Relaxed surfaces of SbTeSc2 (R-3m)

Miller indices refer to the conventional cell with roughly a = 4.1 Å, c = 20.2 Å. A slab's termination, or an adsorbate's site, needn't be the most stable one. Unless it was free, the lattice is the bulk crystal's, which may come from another functional.

A (10-14) slab (5 Sb, 10 Sc and 5 Te atoms), relaxed in r2SCAN+rVV10:
20
Lattice="4.1419 0 0 0 8.3048 0 0 0 26.7274" pbc="T T F"
Sb 2.071 6.231 7.265
Te 2.071 2.099 7.35
Sc 0 4.261 7.687
Sc 0 8.226 7.685
Sc 2.071 6.297 10.266
Sc 2.071 2.007 10.393
Te 0 4.159 10.498
Sb 0 8.302 10.467
Sc 0 0.057 13.304
Sb 2.071 2.066 13.364
Sc 0 4.075 13.423
Te 2.071 6.218 13.364
Te 0 8.277 16.229
Sc 2.071 2.125 16.335
Sb 0 4.135 16.26
Sc 2.071 6.139 16.461
Sc 0 4.21 19.043
Sc 0 8.176 19.041
Te 2.071 2.032 19.377
Sb 2.071 6.205 19.462

A (10-17) slab (14 Sb, 28 Sc and 14 Te atoms), relaxed in r2SCAN+rVV10:
56
Lattice="8.2837 0 0 -2.0709 10.7771 0 0 0 30.7181" pbc="T T F"
Te -0.014 6.117 7.314
Sb 4.134 2.408 8.297
Sc 1.791 4.141 8.321
Sc 6.479 4.136 8.318
Sb -0.002 2.032 8.392
Sc 6.081 0.509 9.345
Sc 2.192 0.513 9.369
Te 2.076 9.129 9.56
Te 6.202 9.202 9.605
Sc -0.035 7.063 10.112
Sc 4.171 7.273 10.462
Sb 2.104 5.249 10.882
Sb 6.172 5.213 10.894
Sc 0.014 3.214 11.222
Sc 4.119 3.197 11.19
Te 2.064 1.244 12.098
Te 6.216 1.236 12.054
Sc 2.063 9.945 12.521
Sc 6.222 9.922 12.545
Sb 0.006 7.963 12.979
Sb 4.136 8.003 13.139
Sc 6.23 6.05 13.643
Sc 2.055 6.038 13.651
Te 0.002 3.978 14.19
Te 4.14 3.987 14.186
Sc 6.206 1.945 14.876
Sc 2.076 1.967 14.961
Sb 0.004 0.007 15.362
Sb 2.067 10.77 15.356
Sc -0.005 8.81 15.757
Sc 4.149 8.832 15.842
Te 2.069 6.799 16.528
Te 6.215 6.79 16.532
Sc 0.016 4.739 17.067
Sc 4.125 4.727 17.075
Sb 6.219 2.775 17.58
Sb 2.065 2.814 17.739
Sc 0.008 0.832 18.197
Sc 4.132 0.855 18.173
Te 0.007 9.533 18.62
Te 4.138 9.541 18.664
Sc 2.057 7.563 19.496
Sc 6.235 7.58 19.528
Sb -0.033 5.528 19.836
Sb 4.183 5.564 19.824
Sc 6.184 3.504 20.256
Sc 2.106 3.714 20.607
Te 4.153 1.575 21.113
Te -0.005 1.649 21.158
Sc -0.121 10.265 21.349
Sc 4.274 10.268 21.373
Sb 2.073 8.745 22.326
Sc 0.28 6.636 22.397
Sc 3.876 6.641 22.4
Sb 6.221 8.369 22.421
Te 2.085 4.66 23.404

A (11-26) slab (7 Sb, 14 Sc and 7 Te atoms), relaxed in r2SCAN+rVV10:
28
Lattice="7.1739 0 0 2.3913 7.953 0 0 0 27.1872" pbc="T T F"
Sc 7.704 4.264 7.891
Sb 2.666 5.851 8.122
Te 1.317 1.681 8.198
Sc 3.455 3.301 9.43
Sc 4.738 7.262 9.446
Te 4.836 0.737 9.941
Sb 5.939 4.711 9.972
Sc 8.395 6.069 10.773
Sc 7.192 2.264 10.92
Te 3.528 7.622 11.931
Sb 2.347 3.659 11.958
Sc 3.646 1.164 12.646
Sc 4.833 5 12.616
Sb 5.978 2.56 13.594
Te 7.174 6.537 13.594
Sc 8.31 3.957 14.541
Sc 7.123 0.121 14.571
Sb 2.435 1.461 15.229
Te 3.646 5.452 15.256
Sc 4.765 2.857 16.267
Sc 5.953 7.005 16.415
Sb 6.018 0.41 17.216
Te 7.12 4.384 17.246
Sc 2.436 5.812 17.741
Sc 1.327 1.82 17.757
Te 3.465 3.44 18.99
Sb 4.508 7.223 19.065
Sc 4.253 0.857 19.296

A (10-17) slab (7 Sb, 14 Sc and 7 Te atoms), relaxed in r2SCAN+rVV10 with the first 12 atoms held:
28
Lattice="4.1419 0 0 -2.0709 10.7771 0 0 0 30.0873" pbc="T T F"
Sc 2.071 4.365 11.969
Sb 0 2.42 12.469
Sc 2.071 0.476 12.968
Te 2.071 9.201 13.598
Sc 0 7.15 14.229
Sb 2.071 5.206 14.728
Sc 0 3.261 15.227
Te 2.071 1.21 15.858
Sc 2.071 9.936 16.489
Sb 0 7.991 16.988
Sc 2.071 6.047 17.487
Te 0 3.996 18.118
Sb 2.071 7.427 7.713
Sc 0 9.306 7.728
Sc 0 5.679 8.725
Te 2.071 3.57 8.93
Sc 0 1.624 9.759
Sb 0 10.442 10.246
Sc 2.071 8.436 10.603
Te 0 6.433 11.424
Sc 2.071 1.981 18.794
Sb 2.071 10.767 19.198
Sc 0 8.827 19.9
Te 2.071 6.752 20.449
Sc 0 4.658 20.841
Sb 2.071 2.861 21.669
Sc 0 0.766 21.899
Te 0 9.699 22.642

A (10-11) slab (8 Sb, 16 Sc and 8 Te atoms), relaxed in r2SCAN+rVV10:
32
Lattice="7.1982 0 0 2.3832 7.9335 0 0 0 29.0304" pbc="T T F"
Te 5.059 5.019 7.377
Sc 6.207 2.752 8.652
Sc 7.27 6.205 8.671
Sb 7.139 0.044 8.931
Sb 1.472 3.868 9.115
Sc 3.626 5.55 9.932
Sc 2.179 1.369 10.239
Te 4.72 2.884 11.026
Te 5.983 6.879 11.098
Sc 6.121 0.354 11.772
Sc 7.262 4.282 11.815
Sb 2.413 5.765 12.645
Sb 1.186 1.807 12.805
Sc 3.527 3.295 13.651
Sc 4.657 7.221 13.722
Te 4.781 0.72 14.491
Te 5.992 4.693 14.539
Sc 8.499 6.125 15.309
Sc 7.246 2.118 15.38
Sb 2.389 3.607 16.226
Sb 3.545 7.582 16.386
Sc 3.511 1.131 17.216
Sc 4.652 5.059 17.258
Te 7.174 6.467 17.933
Te 6.054 2.529 18.005
Sc 1.395 4.044 18.792
Sc 9.53 7.796 19.098
Sb 2.103 1.545 19.916
Sb 3.634 5.369 20.099
Sc 4.566 2.661 20.379
Sc 5.886 7.142 20.36
Te 5.714 0.394 21.653
